Relaxed surfaces of PtNi4 (I4/m)

Miller indices refer to the conventional cell with roughly a = 5.7 Å, c = 3.6 Å. A slab's termination, or an adsorbate's site, needn't be the most stable one. Unless it was free, the lattice is the bulk crystal's, which may come from another functional.

A (121) slab (20 Ni and 5 Pt atoms, net moment 18.5 μB), relaxed in r2SCAN:
25
Lattice="4.399 0 0 -2.1898 6.355 0 0 0 22.5765" pbc="T T F"
Pt 3.66 1.259 7.129
Ni 1.478 2.549 7.146
Ni -0.768 3.834 7.175
Ni 1.482 5.071 7.163
Ni -0.728 6.311 7.18
Ni 2.893 0.008 9.211
Ni 0.761 1.251 9.201
Ni 2.931 2.515 9.24
Pt 0.738 3.806 9.216
Ni -1.453 5.096 9.188
Pt 0 0 11.288
Ni 2.201 1.288 11.258
Ni -0.032 2.56 11.303
Ni 2.241 3.795 11.274
Ni 0.009 5.067 11.318
Ni -0.722 3.84 13.337
Ni 3.663 1.259 13.389
Pt 1.472 2.549 13.36
Ni 1.448 5.104 13.376
Ni -0.684 6.347 13.365
Ni 2.937 0.044 15.396
Ni 0.728 1.284 15.414
Ni 2.977 2.521 15.402
Ni 0.731 3.806 15.43
Pt -1.451 5.096 15.447

A (101) slab (16 Ni and 4 Pt atoms, net moment 14.6 μB), relaxed in r2SCAN:
20
Lattice="4.399 0 0 0.7364 4.3369 0 0 0 25.796" pbc="T T F"
Ni 4.344 2.219 7.311
Ni 2.165 1.153 7.828
Pt 5.122 4.327 8.266
Ni 2.898 3.216 8.925
Ni 0.775 2.094 9.597
Ni 2.92 0.995 10.153
Ni 1.478 4.228 10.786
Pt 3.668 3.093 11.379
Ni 1.463 1.94 11.964
Ni 3.691 0.851 12.599
Ni 2.161 4.092 13.197
Ni 4.39 3.002 13.832
Pt 2.184 1.849 14.417
Ni 4.374 0.715 15.01
Ni 2.932 3.948 15.643
Ni 0.678 2.848 16.199
Ni 2.954 1.727 16.871
Pt 0.73 0.615 17.53
Ni 3.687 3.789 17.968
Ni 1.509 2.723 18.485

A (231) slab (32 Ni and 8 Pt atoms, net moment 29.4 μB), relaxed in r2SCAN:
40
Lattice="4.399 0 0 -0.7169 9.14 0 0 0 25.4658" pbc="T T F"
Ni 3.568 2.695 7.266
Ni 1.461 1.456 7.484
Pt 3.653 0.242 7.693
Ni 0.743 8.155 8.034
Ni 2.961 6.952 8.296
Ni 0.715 5.8 8.557
Ni 2.987 4.534 8.81
Pt 0.782 3.327 9.03
Ni 2.936 2.011 9.452
Ni 0.764 0.767 9.705
Ni 2.171 8.666 10.011
Ni 0.018 7.425 10.265
Pt 2.211 6.16 10.585
Ni 0.01 4.918 10.898
Ni 2.244 3.677 11.133
Ni -0.009 2.493 11.395
Ni 2.207 1.248 11.689
Pt 0.004 0.006 12.008
Ni 1.477 7.895 12.332
Ni 3.712 6.655 12.586
Ni 1.443 5.436 12.88
Ni 3.678 4.196 13.133
Pt 1.469 2.945 13.458
Ni 3.665 1.703 13.777
Ni 1.482 0.458 14.071
Ni 2.911 8.414 14.333
Ni 0.746 7.173 14.568
Pt 2.944 5.931 14.881
Ni 0.738 4.666 15.201
Ni 2.984 3.425 15.455
Ni 0.709 2.184 15.761
Ni 2.936 0.94 16.014
Pt -0.026 8.764 16.436
Ni 2.168 7.557 16.656
Ni 0.041 6.291 16.909
Ni 2.194 5.139 17.17
Ni 0.013 3.936 17.432
Pt 2.218 2.709 17.773
Ni 0.011 1.495 17.982
Ni 2.304 0.256 18.2

A (110) slab (12 Ni and 3 Pt atoms, net moment 11 μB), relaxed in r2SCAN:
15
Lattice="3.5997 0 0 1.7998 4.0139 0 0 0 25.4674" pbc="T T F"
Ni 3.6 0.9 7.234
Ni 1.8 2.392 7.967
Pt 3.6 3.992 8.646
Ni 3.6 1.624 9.589
Ni 1.8 3.196 10.343
Ni 1.8 0.833 11.101
Ni 3.6 2.4 11.894
Pt 0 0 12.734
Ni 1.8 1.614 13.573
Ni 3.6 3.181 14.366
Ni 3.6 0.818 15.125
Ni 1.8 2.39 15.878
Pt 1.8 0.022 16.822
Ni 3.6 1.622 17.501
Ni 1.8 3.114 18.234
